Relaxed structures from a DFT study of these cases:
- Ta on Ni's site in NiAl (Pm-3m)
- Ta on Al's site in NiAl (Pm-3m)

They can include metastable forms and reference structures, such as a clean host or a free molecule. Learned potentials proposed many of the starting structures, and made any amorphous part.

A periodic cell (Al108Ni107Ta), relaxed in r2SCAN:
216
Lattice="8.5921 8.5921 8.5921 -8.5921 8.5921 -8.5921 -8.5921 -8.5921 8.5921" pbc="T T T"
Al -7.084 7.084 -7.084
Ni -8.592 5.696 -5.696
Ni -5.707 5.707 -5.707
Ni -5.696 8.592 -5.696
Al -10.028 4.285 -4.285
Al -7.156 4.285 -4.285
Al -4.296 4.296 -4.296
Al -7.156 7.156 -4.284
Al -4.285 7.156 -4.285
Al -4.285 10.028 -4.285
Ni -11.454 2.861 -2.861
Ni -8.592 2.859 -2.859
Ni -5.73 2.861 -2.861
Ni -2.885 2.885 -2.885
Ni -8.592 5.724 -2.861
Ni -5.732 5.732 -2.862
Ni -2.861 5.73 -2.861
Ni -5.724 8.592 -2.861
Ni -2.859 8.592 -2.859
Ni -2.861 11.454 -2.861
Al -1.508 1.508 -1.508
Al -12.876 1.436 -1.436
Al -10.024 1.429 -1.429
Al -7.16 1.429 -1.429
Al -4.308 1.436 -1.436
Al -10.023 4.296 -1.43
Al -7.162 4.296 -1.43
Al -4.307 4.307 -1.436
Al -1.436 4.308 -1.436
Al -7.164 7.164 -1.432
Al -4.296 7.162 -1.43
Al -1.429 7.16 -1.429
Al -4.296 10.023 -1.43
Al -1.429 10.024 -1.429
Al -1.436 12.876 -1.436
Ni -14.327 0 0
Ni -11.487 0 0
Ni -8.592 0 0
Ni -5.697 0 0
Ni -2.857 0 0
Ta 0 0 0
Ni -11.453 2.868 0
Ni -8.592 2.862 0
Ni -5.731 2.868 0
Ni -2.896 2.896 0
Ni 0 2.857 0
Ni -8.592 5.73 0
Ni -5.733 5.733 0
Ni -2.868 5.731 0
Ni 0 5.697 0
Ni -5.73 8.592 0
Ni -2.862 8.592 0
Ni 0 8.592 0
Ni -2.868 11.453 0
Ni 0 11.487 0
Ni 0 14.327 0
Al -12.876 -1.436 1.436
Al -10.024 -1.429 1.429
Al -7.16 -1.429 1.429
Al -4.308 -1.436 1.436
Al -12.876 1.436 1.436
Al -10.024 1.429 1.429
Al -7.16 1.429 1.429
Al -4.308 1.436 1.436
Al -10.023 4.296 1.43
Al -7.162 4.296 1.43
Al -4.307 4.307 1.436
Al -1.436 4.308 1.436
Al 1.436 4.308 1.436
Al -7.164 7.164 1.432
Al -4.296 7.162 1.43
Al -1.429 7.16 1.429
Al 1.429 7.16 1.429
Al -4.296 10.023 1.43
Al -1.429 10.024 1.429
Al 1.429 10.024 1.429
Al -1.436 12.876 1.436
Al 1.436 12.876 1.436
Al -1.508 -1.508 1.508
Al -1.508 1.508 1.508
Al 1.508 1.508 1.508
Ni -11.454 -2.861 2.861
Ni -8.592 -2.859 2.859
Ni -5.73 -2.861 2.861
Ni -2.885 -2.885 2.885
Ni -11.453 0 2.868
Ni -8.592 0 2.862
Ni -5.731 0 2.868
Ni -2.896 0 2.896
Ni 0 0 2.857
Ni -11.454 2.861 2.861
Ni -8.592 2.859 2.859
Ni -5.73 2.861 2.861
Ni -2.885 2.885 2.885
Ni 0 2.896 2.896
Ni 2.885 2.885 2.885
Ni -8.592 5.724 2.861
Ni -5.732 5.732 2.862
Ni -2.861 5.73 2.861
Ni 0 5.731 2.868
Ni 2.861 5.73 2.861
Ni -5.724 8.592 2.861
Ni -2.859 8.592 2.859
Ni 0 8.592 2.862
Ni 2.859 8.592 2.859
Ni -2.861 11.454 2.861
Ni 0 11.453 2.868
Ni 2.861 11.454 2.861
Al -10.028 -4.285 4.285
Al -7.156 -4.285 4.285
Al -4.296 -4.296 4.296
Al -10.023 -1.43 4.296
Al -7.162 -1.43 4.296
Al -4.307 -1.436 4.307
Al -1.436 -1.436 4.308
Al -10.023 1.43 4.296
Al -7.162 1.43 4.296
Al -4.307 1.436 4.307
Al -1.436 1.436 4.308
Al 1.436 1.436 4.308
Al -10.028 4.285 4.285
Al -7.156 4.285 4.285
Al -4.296 4.296 4.296
Al -1.436 4.307 4.307
Al 1.436 4.307 4.307
Al 4.296 4.296 4.296
Al -7.156 7.156 4.284
Al -4.285 7.156 4.285
Al -1.43 7.162 4.296
Al 1.43 7.162 4.296
Al 4.285 7.156 4.285
Al -4.285 10.028 4.285
Al -1.43 10.023 4.296
Al 1.43 10.023 4.296
Al 4.285 10.028 4.285
Ni -8.592 -5.696 5.696
Ni -5.707 -5.707 5.707
Ni -8.592 -2.861 5.724
Ni -5.732 -2.862 5.732
Ni -2.861 -2.861 5.73
Ni -8.592 0 5.73
Ni -5.733 0 5.733
Ni -2.868 0 5.731
Ni 0 0 5.697
Ni -8.592 2.861 5.724
Ni -5.732 2.862 5.732
Ni -2.861 2.861 5.73
Ni 0 2.868 5.731
Ni 2.861 2.861 5.73
Ni -8.592 5.696 5.696
Ni -5.707 5.707 5.707
Ni -2.862 5.732 5.732
Ni 0 5.733 5.733
Ni 2.862 5.732 5.732
Ni 5.707 5.707 5.707
Ni -5.696 8.592 5.696
Ni -2.861 8.592 5.724
Ni 0 8.592 5.73
Ni 2.861 8.592 5.724
Ni 5.696 8.592 5.696
Al -7.084 -7.084 7.084
Al -7.084 7.084 7.084
Al 7.084 7.084 7.084
Al -7.156 -4.284 7.156
Al -4.285 -4.285 7.156
Al -7.164 -1.432 7.164
Al -4.296 -1.43 7.162
Al -1.429 -1.429 7.16
Al -7.164 1.432 7.164
Al -4.296 1.43 7.162
Al -1.429 1.429 7.16
Al 1.429 1.429 7.16
Al -7.156 4.284 7.156
Al -4.285 4.285 7.156
Al -1.43 4.296 7.162
Al 1.43 4.296 7.162
Al 4.285 4.285 7.156
Al -4.284 7.156 7.156
Al -1.432 7.164 7.164
Al 1.432 7.164 7.164
Al 4.284 7.156 7.156
Ni -5.696 -5.696 8.592
Ni -5.724 -2.861 8.592
Ni -2.859 -2.859 8.592
Ni -5.73 0 8.592
Ni -2.862 0 8.592
Ni 0 0 8.592
Ni -5.724 2.861 8.592
Ni -2.859 2.859 8.592
Ni 0 2.862 8.592
Ni 2.859 2.859 8.592
Ni -5.696 5.696 8.592
Ni -2.861 5.724 8.592
Ni 0 5.73 8.592
Ni 2.861 5.724 8.592
Ni 5.696 5.696 8.592
Al -4.285 -4.285 10.028
Al -4.296 -1.43 10.023
Al -1.429 -1.429 10.024
Al -4.296 1.43 10.023
Al -1.429 1.429 10.024
Al 1.429 1.429 10.024
Al -4.285 4.285 10.028
Al -1.43 4.296 10.023
Al 1.43 4.296 10.023
Al 4.285 4.285 10.028
Ni -2.861 -2.861 11.454
Ni -2.868 0 11.453
Ni 0 0 11.487
Ni -2.861 2.861 11.454
Ni 0 2.868 11.453
Ni 2.861 2.861 11.454
Al -1.436 -1.436 12.876
Al -1.436 1.436 12.876
Al 1.436 1.436 12.876
Ni 0 0 14.327

A periodic cell (Al107Ni108Ta), relaxed in r2SCAN:
216
Lattice="8.5921 8.5921 8.5921 -8.5921 8.5921 -8.5921 -8.5921 -8.5921 8.5921" pbc="T T T"
Ni -5.714 8.578 -5.714
Al -4.286 7.15 -4.286
Al -7.16 7.154 -4.29
Al -4.29 10.024 -4.29
Ni -8.593 2.865 -2.864
Ni -5.727 2.865 -2.864
Ni -8.592 5.725 -2.861
Ni -5.728 5.725 -2.861
Ni -2.864 5.728 -2.864
Ni -5.72 8.584 -2.853
Ni -2.861 8.592 -2.861
Ni -2.861 11.456 -2.861
Al -10.02 1.432 -1.431
Al -4.3 1.432 -1.431
Al -10.021 4.297 -1.433
Al -7.16 4.296 -1.432
Al -4.299 4.297 -1.433
Al -1.442 4.306 -1.442
Al -7.16 7.161 -1.428
Al -4.295 7.159 -1.429
Al -1.433 7.163 -1.433
Al -4.297 10.024 -1.428
Al -1.432 10.024 -1.432
Al -1.433 12.885 -1.433
Ni -8.587 -0.001 -0.001
Ni -5.734 -0.001 -0.001
Ni -11.445 2.872 -0.008
Ni -8.587 2.865 -0.001
Ni -5.734 2.865 -0.001
Ni -2.875 2.872 -0.008
Ni -0.014 2.878 -0.014
Ni -8.593 5.728 -0.001
Ni -5.727 5.728 -0.001
Ni -2.867 5.732 0
Ni -0.008 5.739 -0.008
Ni -5.727 8.591 0.005
Ni -2.864 8.591 -0.001
Ni -0.001 8.598 -0.001
Ni -2.864 11.457 -0.001
Ni -0.001 11.451 -0.001
Ni -0.008 14.309 -0.008
Al -10.02 -1.431 1.432
Al -4.3 -1.431 1.432
Al -12.85 1.432 1.432
Al -10.021 1.432 1.432
Al -7.16 1.432 1.432
Al -4.299 1.432 1.432
Al -1.47 1.432 1.432
Ta 1.432 1.432 1.432
Al -10.02 4.295 1.432
Al -7.16 4.299 1.432
Al -4.3 4.295 1.432
Al -1.438 4.302 1.432
Al 1.432 4.334 1.432
Al -7.16 7.158 1.432
Al -4.297 7.161 1.432
Al -1.431 7.164 1.432
Al 1.432 7.163 1.432
Al -4.294 10.024 1.432
Al -1.435 10.024 1.432
Al 1.432 10.024 1.432
Al -1.431 12.884 1.432
Al 1.432 12.885 1.432
Al 1.432 15.714 1.432
Ni -8.593 -2.864 2.865
Ni -5.727 -2.864 2.865
Ni -11.445 -0.008 2.872
Ni -8.587 -0.001 2.865
Ni -5.734 -0.001 2.865
Ni -2.875 -0.008 2.872
Ni -0.014 -0.014 2.878
Ni -11.445 2.872 2.872
Ni -8.587 2.865 2.865
Ni -5.734 2.865 2.865
Ni -2.875 2.872 2.872
Ni -0.014 2.878 2.878
Ni 2.878 2.878 2.878
Ni -8.593 5.728 2.865
Ni -5.727 5.728 2.865
Ni -2.867 5.732 2.864
Ni -0.008 5.739 2.872
Ni 2.872 5.739 2.872
Ni -5.727 8.591 2.859
Ni -2.864 8.591 2.865
Ni -0.001 8.598 2.865
Ni 2.865 8.598 2.865
Ni -2.864 11.457 2.865
Ni -0.001 11.451 2.865
Ni 2.865 11.451 2.865
Ni -0.008 14.309 2.872
Ni 2.872 14.309 2.872
Al -10.021 -1.433 4.297
Al -7.16 -1.432 4.296
Al -4.299 -1.433 4.297
Al -1.442 -1.442 4.306
Al -10.02 1.432 4.295
Al -7.16 1.432 4.299
Al -4.3 1.432 4.295
Al -1.438 1.432 4.302
Al 1.432 1.432 4.334
Al -10.021 4.297 4.297
Al -7.16 4.296 4.296
Al -4.299 4.297 4.297
Al -1.442 4.306 4.306
Al 1.432 4.302 4.302
Al 4.306 4.306 4.306
Al -7.16 7.161 4.292
Al -4.295 7.159 4.293
Al -1.433 7.163 4.297
Al 1.432 7.164 4.295
Al 4.297 7.163 4.297
Al -4.297 10.024 4.292
Al -1.432 10.024 4.296
Al 1.432 10.024 4.299
Al 4.296 10.024 4.296
Al -1.433 12.885 4.297
Al 1.432 12.884 4.295
Al 4.297 12.885 4.297
Ni -8.592 -2.861 5.725
Ni -5.728 -2.861 5.725
Ni -2.864 -2.864 5.728
Ni -8.593 -0.001 5.728
Ni -5.727 -0.001 5.728
Ni -2.867 0 5.732
Ni -0.008 -0.008 5.739
Ni -8.593 2.865 5.728
Ni -5.727 2.865 5.728
Ni -2.867 2.864 5.732
Ni -0.008 2.872 5.739
Ni 2.872 2.872 5.739
Ni -8.592 5.725 5.725
Ni -5.728 5.725 5.725
Ni -2.864 5.728 5.728
Ni 0 5.732 5.732
Ni 2.864 5.732 5.732
Ni 5.728 5.728 5.728
Ni -5.72 8.584 5.717
Ni -2.861 8.592 5.725
Ni -0.001 8.591 5.728
Ni 2.865 8.591 5.728
Ni 5.725 8.592 5.725
Ni -2.861 11.456 5.725
Ni 5.725 11.456 5.725
Al -4.286 -4.286 7.15
Al -4.286 7.15 7.15
Al 7.15 7.15 7.15
Al -7.16 -4.29 7.154
Al -7.16 -1.428 7.161
Al -4.295 -1.429 7.159
Al -1.433 -1.433 7.163
Al -7.16 1.432 7.158
Al -4.297 1.432 7.161
Al -1.431 1.432 7.164
Al 1.432 1.432 7.163
Al -7.16 4.292 7.161
Al -4.295 4.293 7.159
Al -1.433 4.297 7.163
Al 1.432 4.295 7.164
Al 4.297 4.297 7.163
Al -7.16 7.154 7.154
Al -1.429 7.159 7.159
Al 1.432 7.161 7.161
Al 4.293 7.159 7.159
Al -4.29 10.024 7.154
Al 1.432 10.024 7.158
Al 7.154 10.024 7.154
Ni -5.714 -5.714 8.578
Ni -5.72 -2.853 8.584
Ni -2.861 -2.861 8.592
Ni -5.727 0.005 8.591
Ni -2.864 -0.001 8.591
Ni -0.001 -0.001 8.598
Ni -5.727 2.859 8.591
Ni -2.864 2.865 8.591
Ni -0.001 2.865 8.598
Ni 2.865 2.865 8.598
Ni -5.72 5.717 8.584
Ni -2.861 5.725 8.592
Ni -0.001 5.728 8.591
Ni 2.865 5.728 8.591
Ni 5.725 5.725 8.592
Ni -5.714 8.578 8.578
Ni -2.853 8.584 8.584
Ni 5.717 8.584 8.584
Ni 8.578 8.578 8.578
Al -4.29 -4.29 10.024
Al -4.297 -1.428 10.024
Al -1.432 -1.432 10.024
Al -4.294 1.432 10.024
Al -1.435 1.432 10.024
Al 1.432 1.432 10.024
Al -4.297 4.292 10.024
Al -1.432 4.296 10.024
Al 1.432 4.299 10.024
Al 4.296 4.296 10.024
Al -4.29 7.154 10.024
Al 1.432 7.158 10.024
Al 7.154 7.154 10.024
Ni -2.861 -2.861 11.456
Ni -2.864 -0.001 11.457
Ni -0.001 -0.001 11.451
Ni -2.864 2.865 11.457
Ni -0.001 2.865 11.451
Ni 2.865 2.865 11.451
Ni -2.861 5.725 11.456
Ni 5.725 5.725 11.456
Al -1.433 -1.433 12.885
Al -1.431 1.432 12.884
Al 1.432 1.432 12.885
Al -1.433 4.297 12.885
Al 1.432 4.295 12.884
Al 4.297 4.297 12.885
Ni -0.008 -0.008 14.309
Ni -0.008 2.872 14.309
Ni 2.872 2.872 14.309
Al 1.432 1.432 15.714
